Relaxed surfaces of V8B18Li5Mg2NaF2 (P3m1)

Miller indices refer to the conventional cell with roughly a = 3.0 Å, c = 46.0 Å. A slab's termination, or an adsorbate's site, needn't be the most stable one. Unless it was free, the lattice is the bulk crystal's, which may come from another functional.

A (0001) slab (36 B, 4 F, 10 Li, 4 Mg, 2 Na and 16 V atoms), relaxed in r2SCAN with the first 64 atoms held:
72
Lattice="2.9854 0 0 0 5.1708 0 0 0 60.813" pbc="T T F"
Li 1.493 0.862 12.825
Li 0 3.447 12.825
F 0 1.724 13.702
F 1.493 4.309 13.702
Li 0 0 15.175
Li 1.493 2.585 15.175
B 1.493 0.862 16.827
B 0 1.724 16.839
B 0 3.447 16.827
B 1.493 4.309 16.839
V 0 0 18.377
V 1.493 2.585 18.377
B 1.493 0.862 19.854
B 0 1.724 19.856
B 0 3.447 19.854
B 1.493 4.309 19.856
V 0 0 21.369
V 1.493 2.585 21.369
B 1.493 0.862 22.87
B 0 1.724 22.87
B 0 3.447 22.87
B 1.493 4.309 22.87
V 0 0 24.382
V 1.493 2.585 24.382
B 1.493 0.862 25.886
B 0 1.724 25.885
B 0 3.447 25.886
B 1.493 4.309 25.885
V 0 0 27.393
V 1.493 2.585 27.393
B 1.493 0.862 28.897
B 0 1.724 28.897
B 0 3.447 28.897
B 1.493 4.309 28.897
V 0 0 30.401
V 1.493 2.585 30.401
B 1.493 0.862 31.909
B 0 1.724 31.909
B 0 3.447 31.909
B 1.493 4.309 31.909
V 0 0 33.412
V 1.493 2.585 33.412
B 1.493 0.862 34.924
B 0 1.724 34.924
B 0 3.447 34.924
B 1.493 4.309 34.924
V 0 0 36.426
V 1.493 2.585 36.426
B 1.493 0.862 37.939
B 0 1.724 37.939
B 0 3.447 37.939
B 1.493 4.309 37.939
V 0 0 39.419
V 1.493 2.585 39.419
B 1.493 0.862 40.958
B 0 1.724 40.96
B 0 3.447 40.958
B 1.493 4.309 40.96
Li 0 0 42.527
Li 1.493 2.585 42.527
Mg 0 1.724 45.326
Mg 1.493 4.309 45.326
Li 1.493 0.862 47.889
Li 0 3.447 47.889
Na 0 4.856 7.636
Li 0 1.721 10.482
Li 1.493 4.32 10.59
F 0 0.006 11.442
F 1.493 2.581 11.373
Mg 0 1.746 50.274
Mg 1.493 4.333 50.769
Na 1.493 1.757 53.199

A (10-17) slab (90 B, 10 F, 25 Li, 10 Mg, 5 Na and 40 V atoms), relaxed in r2SCAN with the first 67 atoms held:
180
Lattice="2.9854 0 0 1.4927 49.4256 0 0 0 26.7613" pbc="T T F"
B 2.985 6.799 11.237
B 2.985 30.31 11.227
Li 1.493 23.501 11.327
B 1.493 0.237 11.434
Li 1.493 14.195 11.369
V 1.493 5.051 11.475
Mg 2.985 16.872 11.496
B 1.493 43.108 11.633
B 2.985 3.359 11.736
V 1.493 47.941 11.682
Na 1.493 19.957 11.784
B 2.985 36.553 11.832
V 2.985 41.393 11.884
B 2.985 46.226 11.933
Mg 1.493 11.179 12.035
B 1.493 29.983 12.025
V 1.493 34.84 12.084
B 1.493 39.674 12.134
Li 2.985 28.13 12.222
B 2.985 33.117 12.332
B 1.493 3.043 12.537
F 1.493 26.443 12.484
Li 1.493 7.943 12.613
B 1.493 45.911 12.735
V 2.985 1.319 12.785
B 2.985 6.17 12.842
B 2.985 39.359 12.936
Li 2.985 25.312 12.965
V 2.985 44.192 12.985
B 2.985 49.032 13.037
B 1.493 32.799 13.133
V 1.493 37.644 13.187
B 1.493 42.477 13.237
F 1.493 23.692 13.254
V 2.985 31.11 13.394
B 2.985 35.922 13.436
B 1.493 5.853 13.643
B 1.493 29.363 13.633
Li 2.985 22.555 13.732
Li 2.985 13.248 13.775
B 1.493 48.716 13.839
V 2.985 4.104 13.881
Mg 1.493 15.925 13.902
B 2.985 42.161 14.038
B 1.493 2.412 14.142
V 2.985 46.994 14.088
Na 2.985 19.011 14.19
B 1.493 35.606 14.237
V 1.493 40.446 14.29
B 1.493 45.279 14.339
Mg 2.985 10.233 14.44
B 2.985 29.036 14.431
V 2.985 33.893 14.49
B 2.985 38.728 14.54
Li 1.493 27.183 14.628
B 1.493 32.17 14.738
B 2.985 2.096 14.943
F 2.985 25.497 14.89
Li 2.985 6.996 15.019
B 2.985 44.964 15.141
V 1.493 0.373 15.191
B 1.493 5.223 15.248
B 1.493 38.412 15.342
Li 1.493 24.365 15.371
V 1.493 43.245 15.391
B 1.493 48.085 15.443
B 2.985 31.853 15.539
Li 2.985 29.669 7.703
B 2.985 34.848 7.697
B 1.493 4.784 7.811
Li 1.493 9.661 7.868
F 1.493 28.341 7.881
B 1.493 47.693 7.988
V 2.985 3.22 8.128
B 1.493 1.544 8.23
B 2.985 7.971 8.218
B 1.493 34.623 8.172
B 2.985 41.159 8.189
V 2.985 46.135 8.318
Li 2.985 27.094 8.367
B 1.493 44.451 8.425
V 1.493 39.603 8.52
B 1.493 7.594 8.642
Na 2.985 21.025 8.646
B 2.985 37.909 8.631
F 1.493 25.618 8.686
V 2.985 32.963 8.745
B 2.985 1.066 8.808
Li 2.985 15.144 8.853
B 1.493 31.339 8.898
Mg 1.493 17.904 8.976
Li 2.985 24.522 8.989
B 2.985 43.966 9.001
V 2.985 5.894 9.064
B 1.493 37.473 9.278
V 2.985 48.856 9.251
B 1.493 4.251 9.395
Mg 2.985 12.121 9.444
V 1.493 42.323 9.448
B 2.985 30.917 9.583
B 1.493 47.162 9.583
V 2.985 35.817 9.683
B 2.985 40.628 9.785
Li 1.493 29.074 9.899
B 1.493 34.084 9.908
B 2.985 3.936 10.169
F 2.985 27.407 10.221
Li 2.985 8.907 10.27
V 1.493 2.235 10.425
B 1.493 7.074 10.398
B 2.985 46.823 10.362
B 2.985 0.539 10.577
Li 1.493 26.251 10.615
B 1.493 40.29 10.563
V 1.493 45.131 10.624
B 2.985 33.754 10.725
V 2.985 38.589 10.828
B 2.985 43.424 10.775
F 2.985 24.594 10.915
V 1.493 32.052 11.03
B 1.493 36.889 11.005
F 2.985 22.739 15.639
V 2.985 36.695 15.593
B 2.985 41.538 15.673
V 1.493 30.202 15.78
B 1.493 34.987 15.863
B 2.985 28.414 16.031
B 2.985 4.89 16.096
Li 1.493 21.576 16.052
V 1.493 3.147 16.236
B 2.985 47.754 16.295
Mg 2.985 14.844 16.395
V 1.493 46.052 16.447
B 2.985 1.455 16.511
Li 1.493 12.17 16.465
B 1.493 41.223 16.515
B 2.985 34.687 16.696
V 2.985 39.514 16.657
B 2.985 44.36 16.714
B 1.493 28.157 16.855
V 1.493 32.974 16.872
B 1.493 37.825 16.91
Mg 1.493 9.235 17.011
Na 1.493 17.795 17.102
Li 2.985 26.202 17.132
F 1.493 24.582 17.205
B 2.985 31.252 17.167
B 1.493 1.105 17.288
Li 1.493 5.943 17.502
Li 2.985 23.461 17.544
B 1.493 44.021 17.495
V 1.493 48.839 17.61
B 2.985 4.189 17.725
B 2.985 37.499 17.693
V 2.985 42.327 17.843
F 1.493 21.863 17.945
V 2.985 29.25 18.045
B 1.493 30.942 18.039
V 1.493 35.835 18.006
B 2.985 47.215 18.077
B 1.493 40.684 18.285
B 1.493 3.703 18.388
Li 2.985 20.749 18.395
B 2.985 34.19 18.441
V 2.985 2.101 18.574
B 1.493 46.731 18.649
B 1.493 27.659 18.673
V 2.985 45.049 18.758
B 1.493 0.539 18.879
B 2.985 40.2 18.86
Li 2.985 11.261 19.035
Mg 1.493 14.063 18.992
B 1.493 33.712 19.05
V 1.493 38.526 18.963
B 2.985 27.427 19.131
V 2.985 32.172 19.098
B 1.493 43.494 19.092
B 2.985 36.961 19.284
Mg 2.985 8.19 19.498
Na 2.985 16.994 20.148

A (10-10) slab (72 B, 8 F, 20 Li, 8 Mg, 4 Na and 32 V atoms), relaxed in r2SCAN with the first 72 atoms held:
144
Lattice="2.9854 0 0 0 45.993 0 0 0 27.747" pbc="T T F"
V 0 1.497 11.719
V 0 4.508 11.719
V 0 7.522 11.719
V 0 10.514 11.719
Li 0 13.623 11.719
Na 0 24.499 11.719
F 0 28.513 11.719
Li 0 32.264 11.719
V 0 35.466 11.719
V 0 38.458 11.719
V 0 41.471 11.719
V 0 44.482 11.719
B 1.493 3.005 12.581
B 1.493 6.02 12.581
B 1.493 9.035 12.581
B 1.493 12.056 12.581
Mg 1.493 16.422 12.581
Mg 1.493 21.522 12.581
Li 1.493 27.629 12.581
F 1.493 30.791 12.581
B 1.493 33.928 12.581
B 1.493 36.945 12.581
B 1.493 39.959 12.581
B 1.493 42.974 12.581
B 1.493 45.986 12.581
B 0 3.005 13.443
B 0 6.02 13.443
B 0 9.035 13.443
B 0 12.054 13.443
Li 0 18.984 13.443
Li 0 29.914 13.443
B 0 33.916 13.443
B 0 36.943 13.443
B 0 39.959 13.443
B 0 42.975 13.443
B 0 45.986 13.443
V 1.493 1.497 14.304
V 1.493 4.508 14.304
V 1.493 7.522 14.304
V 1.493 10.514 14.304
Li 1.493 13.623 14.304
Na 1.493 24.499 14.304
F 1.493 28.513 14.304
Li 1.493 32.264 14.304
V 1.493 35.466 14.304
V 1.493 38.458 14.304
V 1.493 41.471 14.304
V 1.493 44.482 14.304
B 0 3.005 15.166
B 0 6.02 15.166
B 0 9.035 15.166
B 0 12.056 15.166
Mg 0 16.422 15.166
Mg 0 21.522 15.166
Li 0 27.629 15.166
F 0 30.791 15.166
B 0 33.928 15.166
B 0 36.945 15.166
B 0 39.959 15.166
B 0 42.974 15.166
B 0 45.986 15.166
B 1.493 3.005 16.028
B 1.493 6.02 16.028
B 1.493 9.035 16.028
B 1.493 12.054 16.028
Li 1.493 18.984 16.028
Li 1.493 29.914 16.028
B 1.493 33.916 16.028
B 1.493 36.943 16.028
B 1.493 39.959 16.028
B 1.493 42.975 16.028
B 1.493 45.986 16.028
B 1.493 5.993 7.623
B 1.493 9.077 7.639
B 1.493 36.904 7.677
B 1.493 42.982 7.666
B 0 5.897 8.163
B 0 9.157 8.176
B 0 36.947 8.195
B 0 42.971 8.19
Na 1.493 24.157 8.288
Li 1.493 13.524 9.101
V 1.493 4.579 9.249
V 1.493 7.529 9.157
V 1.493 38.383 9.243
V 1.493 41.533 9.241
V 1.493 44.426 9.236
V 1.493 1.489 9.326
V 1.493 10.488 9.284
V 1.493 35.474 9.267
Li 1.493 32 9.496
B 0 0.002 9.888
B 0 2.995 9.882
Mg 0 16.269 9.851
Mg 0 21.566 9.855
B 0 39.955 9.877
B 0 6.009 9.974
B 0 9.03 9.981
B 0 11.98 10.006
B 0 34.029 10.008
B 0 36.951 9.994
B 0 42.975 9.991
F 0 30.873 10.09
Li 1.493 18.951 10.734
B 1.493 3.001 10.81
B 1.493 6.027 10.846
B 1.493 12.065 10.828
B 1.493 33.892 10.815
B 1.493 39.958 10.792
B 1.493 45.981 10.816
B 1.493 9.02 10.852
B 1.493 36.941 10.865
B 1.493 42.979 10.859
Li 1.493 29.758 10.988
V 0 7.527 16.651
V 0 10.574 16.735
V 0 35.424 16.729
V 0 44.535 16.746
V 0 4.456 16.751
F 0 28.499 16.837
V 0 38.501 16.758
V 0 41.412 16.762
V 0 1.499 16.859
Li 0 13.612 16.952
Li 0 32.22 16.955
Li 1.493 27.548 17.571
F 1.493 30.748 17.662
B 1.493 3.134 17.837
Na 0 24.407 17.83
B 1.493 39.954 17.821
B 1.493 45.854 17.838
B 1.493 11.841 17.899
Mg 1.493 16.399 17.875
Mg 1.493 21.298 17.897
B 1.493 34.111 17.883
B 0 39.955 18.335
B 0 3.042 18.379
B 0 11.868 18.419
Li 0 29.856 18.378
B 0 34.048 18.377
B 0 45.951 18.374
Li 0 18.828 18.794
F 1.493 28.447 19.283
Li 0 27.472 19.858

A (10-17) slab (90 B, 10 F, 25 Li, 10 Mg, 5 Na and 40 V atoms), relaxed in r2SCAN with the first 68 atoms held:
180
Lattice="2.9854 0 0 1.4927 49.4256 0 0 0 26.9486" pbc="T T F"
B 1.493 45.911 11.324
V 2.985 1.319 11.374
B 2.985 6.17 11.431
B 2.985 39.359 11.524
Li 2.985 25.312 11.554
V 2.985 44.192 11.574
B 2.985 49.032 11.626
B 1.493 32.799 11.722
F 1.493 23.692 11.843
V 1.493 37.644 11.776
B 1.493 42.477 11.825
V 2.985 31.11 11.983
B 2.985 35.922 12.024
B 1.493 5.853 12.232
B 1.493 29.363 12.222
Li 2.985 22.555 12.321
Li 2.985 13.248 12.363
B 1.493 48.716 12.428
V 2.985 4.104 12.47
Mg 1.493 15.925 12.491
B 2.985 42.161 12.627
B 1.493 2.412 12.73
V 2.985 46.994 12.676
Na 2.985 19.011 12.779
B 1.493 35.606 12.826
V 1.493 40.446 12.878
B 1.493 45.279 12.928
Mg 2.985 10.233 13.029
B 2.985 29.036 13.019
V 2.985 33.893 13.078
B 2.985 38.728 13.128
Li 1.493 27.183 13.216
B 1.493 32.17 13.326
B 2.985 2.096 13.532
F 2.985 25.497 13.479
Li 2.985 6.996 13.608
B 2.985 44.964 13.73
V 1.493 0.373 13.78
B 1.493 5.223 13.836
B 1.493 38.412 13.93
Li 1.493 24.365 13.96
V 1.493 43.245 13.98
B 1.493 48.085 14.032
B 2.985 31.853 14.127
F 2.985 22.746 14.248
V 2.985 36.697 14.182
B 2.985 41.53 14.231
V 1.493 30.163 14.389
B 1.493 34.975 14.43
B 2.985 4.906 14.638
B 2.985 28.416 14.628
Li 1.493 21.608 14.727
Li 1.493 12.302 14.769
B 2.985 47.77 14.834
V 1.493 3.157 14.876
Mg 2.985 14.978 14.896
B 1.493 41.215 15.033
B 2.985 1.465 15.136
V 1.493 46.047 15.082
Na 1.493 18.064 15.185
B 2.985 34.66 15.232
V 2.985 39.5 15.284
B 2.985 44.333 15.334
Mg 1.493 9.286 15.435
B 1.493 28.09 15.425
V 1.493 32.947 15.484
B 1.493 37.781 15.534
Li 2.985 26.236 15.622
Na 2.985 20.923 6.748
Li 2.985 15.123 7.317
Mg 1.493 17.852 7.32
B 2.985 1.047 7.688
B 1.493 31.018 7.704
B 1.493 4.278 7.925
V 2.985 5.832 7.891
B 2.985 43.948 7.879
Mg 2.985 12.164 8.036
V 2.985 48.911 8.009
B 2.985 30.831 8.126
B 1.493 37.405 8.082
B 1.493 47.236 8.117
V 1.493 42.389 8.209
B 2.985 40.705 8.318
V 2.985 35.849 8.418
B 2.985 3.808 8.527
B 1.493 34.147 8.527
Li 2.985 8.783 8.616
Li 1.493 28.816 8.551
B 2.985 46.755 8.694
F 2.985 27.369 8.926
B 1.493 40.22 8.895
V 1.493 2.173 8.964
B 1.493 6.973 8.965
V 1.493 45.111 9.135
B 2.985 33.707 9.152
B 2.985 0.516 9.279
Li 1.493 26.202 9.329
V 2.985 38.573 9.337
B 2.985 43.417 9.474
V 1.493 32.113 9.649
F 2.985 24.689 9.652
B 1.493 36.877 9.678
B 2.985 6.774 9.804
Li 1.493 14.208 9.843
Na 1.493 20.115 9.822
B 2.985 30.296 9.801
Mg 2.985 16.947 9.902
Li 1.493 23.612 9.896
B 1.493 0.186 10.058
V 1.493 5.011 10.109
B 2.985 3.319 10.276
B 1.493 43.078 10.253
V 1.493 47.924 10.315
Mg 1.493 11.119 10.479
B 2.985 36.542 10.458
V 2.985 41.383 10.516
B 2.985 46.217 10.464
B 1.493 29.993 10.622
V 1.493 34.84 10.723
B 1.493 39.675 10.667
Li 2.985 28.081 10.818
B 2.985 33.156 10.909
B 1.493 3.024 11.106
Li 1.493 7.924 11.155
F 1.493 26.485 11.222
F 1.493 24.607 15.834
B 2.985 31.243 15.752
B 1.493 1.102 15.941
Li 1.493 6.021 16.026
V 1.493 48.848 16.135
Li 2.985 23.5 16.221
B 1.493 44.014 16.191
B 2.985 4.261 16.261
V 2.985 42.308 16.342
B 2.985 37.474 16.394
B 2.985 47.145 16.4
V 1.493 35.766 16.544
F 1.493 21.908 16.604
B 1.493 30.948 16.582
B 1.493 40.613 16.605
V 2.985 29.262 16.745
B 2.985 34.077 16.801
Li 2.985 20.686 16.982
B 1.493 27.474 17.037
B 1.493 3.95 17.096
V 2.985 2.14 17.209
B 1.493 46.81 17.18
Li 2.985 11.23 17.373
Mg 1.493 13.931 17.412
B 2.985 40.274 17.384
V 2.985 45.114 17.52
B 1.493 33.747 17.578
B 1.493 0.531 17.68
V 1.493 38.58 17.724
Mg 2.985 8.227 17.916
B 2.985 27.289 17.864
V 2.985 32.09 17.899
Li 1.493 25.323 17.971
B 1.493 43.469 17.964
F 2.985 23.839 18.138
B 2.985 36.935 18.163
B 2.985 0.107 18.328
Na 2.985 16.931 18.292
B 1.493 30.448 18.327
Li 2.985 5.14 18.438
Li 1.493 22.627 18.423
V 2.985 47.833 18.442
B 2.985 42.985 18.54
V 1.493 41.3 18.649
B 1.493 36.454 18.74
B 1.493 3.304 18.762
V 2.985 34.778 18.849
B 1.493 46.279 18.775
F 2.985 21.146 18.88
B 2.985 29.975 18.929
V 1.493 28.415 18.951
B 2.985 39.743 18.979
B 2.985 3.051 19.192
B 1.493 33.216 19.17
Li 1.493 20.011 19.27

A (10-18) slab (90 B, 10 F, 25 Li, 10 Mg, 5 Na and 40 V atoms), relaxed in r2SCAN with the first 65 atoms held:
180
Lattice="2.9854 0 0 0 50.4297 0 0 0 26.5217" pbc="T T F"
Li 0 16.607 11.181
F 1.493 27.065 11.159
Mg 1.493 19.275 11.436
B 1.493 36.167 11.473
Li 0 25.905 11.583
B 0 42.729 11.589
Mg 0 13.563 11.702
V 0 34.467 11.653
B 1.493 49.282 11.701
B 0 5.412 11.816
B 1.493 32.711 11.808
V 1.493 41.004 11.758
Na 0 22.344 11.871
B 0 39.271 11.924
V 0 47.554 11.869
V 1.493 3.679 11.982
B 1.493 45.829 12.038
Li 0 10.303 12.126
B 0 1.956 12.152
B 1.493 8.521 12.269
B 0 32.346 12.589
Li 1.493 30.486 12.698
B 1.493 38.918 12.71
B 0 45.475 12.824
B 1.493 1.602 12.938
F 0 28.789 12.879
V 0 37.195 12.88
B 1.493 35.462 13.045
V 1.493 43.75 12.993
B 0 8.166 13.055
V 0 50.3 13.104
V 1.493 6.408 13.209
B 0 42.021 13.16
Li 1.493 27.636 13.306
B 1.493 48.575 13.273
B 0 4.706 13.388
Li 1.493 15.547 13.539
F 0 26.004 13.517
Mg 0 18.215 13.794
B 0 35.106 13.831
Li 1.493 24.845 13.941
B 1.493 41.668 13.947
V 1.493 33.407 14.011
Mg 1.493 12.503 14.06
V 0 39.943 14.116
B 0 48.222 14.059
B 1.493 4.352 14.174
Na 1.493 21.283 14.229
B 0 31.65 14.166
V 1.493 46.493 14.227
V 0 2.619 14.34
B 1.493 38.211 14.282
B 0 44.768 14.396
B 1.493 0.895 14.51
Li 1.493 9.243 14.484
B 0 7.461 14.627
B 1.493 31.286 14.947
Li 0 29.425 15.056
B 0 37.857 15.068
F 1.493 27.728 15.237
V 1.493 36.135 15.238
B 1.493 44.415 15.182
B 0 0.542 15.296
B 0 34.401 15.403
V 0 42.69 15.351
Li 0 12.102 7.297
B 0 3.877 7.625
B 1.493 10.435 7.666
B 1.493 3.591 8.067
B 0 10.042 8.109
Li 1.493 32.619 8.115
B 0 34.737 8.128
B 1.493 40.949 8.057
B 0 47.472 8.171
B 1.493 37.713 8.347
V 0 39.379 8.308
F 0 30.943 8.377
B 0 44.217 8.446
V 1.493 45.9 8.42
V 0 1.904 8.548
B 1.493 0.272 8.577
B 0 6.827 8.702
V 1.493 8.462 8.673
Li 1.493 17.637 8.698
Li 1.493 29.789 8.726
Na 1.493 23.526 8.796
B 0 37.176 8.852
Mg 0 20.391 8.957
F 0 28.176 8.998
B 1.493 43.709 9.003
Mg 1.493 14.574 9.135
B 0 50.213 9.113
B 1.493 6.38 9.322
Li 1.493 27.136 9.256
V 1.493 35.545 9.295
V 0 42.048 9.365
B 0 33.765 9.475
V 1.493 48.558 9.496
V 0 4.718 9.649
B 1.493 40.338 9.623
Li 1.493 11.325 9.739
B 0 46.865 9.737
B 1.493 2.983 9.773
B 0 9.499 9.893
Li 0 31.501 10.318
B 1.493 33.409 10.253
B 0 39.956 10.384
B 1.493 46.495 10.499
B 0 2.636 10.577
F 1.493 29.89 10.649
B 0 36.553 10.647
V 1.493 38.254 10.574
B 1.493 9.203 10.702
B 1.493 43.082 10.745
V 0 44.792 10.677
V 1.493 0.908 10.801
V 0 7.419 10.911
B 0 49.625 10.861
B 1.493 5.753 11.012
Li 0 28.709 10.962
B 1.493 7.105 15.444
V 0 5.335 15.537
B 1.493 40.965 15.549
V 1.493 49.223 15.481
B 0 47.506 15.637
B 1.493 3.632 15.735
Li 0 26.707 15.66
F 1.493 24.959 15.866
Li 0 14.357 16.179
Mg 1.493 17.028 16.231
Li 0 23.807 16.218
B 1.493 34.072 16.235
V 0 32.397 16.335
V 1.493 38.899 16.433
B 0 40.608 16.373
B 0 3.274 16.538
B 1.493 30.626 16.517
V 0 45.425 16.538
B 1.493 47.141 16.452
Mg 0 11.414 16.59
B 0 37.196 16.608
V 1.493 1.545 16.669
B 1.493 43.734 16.722
Li 0 8.127 16.884
B 0 50.248 16.906
B 1.493 6.392 17.058
Na 0 19.941 17.089
B 0 30.273 17.309
B 1.493 36.826 17.366
B 0 43.359 17.486
F 0 26.77 17.571
V 0 35.135 17.6
B 0 5.892 17.683
Li 1.493 28.532 17.719
V 0 48.113 17.714
V 1.493 4.308 17.786
Li 1.493 25.634 17.753
V 1.493 41.651 17.754
B 1.493 49.872 17.768
B 1.493 33.51 17.972
F 0 23.978 18.117
B 0 39.98 18.115
B 1.493 46.546 18.227
B 0 2.707 18.284
Li 1.493 22.862 18.509
B 0 33.04 18.535
V 1.493 31.378 18.606
Li 1.493 13.344 18.707
V 0 37.783 18.688
B 1.493 39.468 18.664
Mg 0 16.15 18.794
V 1.493 44.33 18.794
B 0 46.03 18.757
V 0 0.662 18.865
B 1.493 2.227 18.86
B 1.493 36.212 18.927
Mg 1.493 10.245 19.017
B 0 30.064 18.979
B 0 42.763 19.059
Na 1.493 19.03 20.096
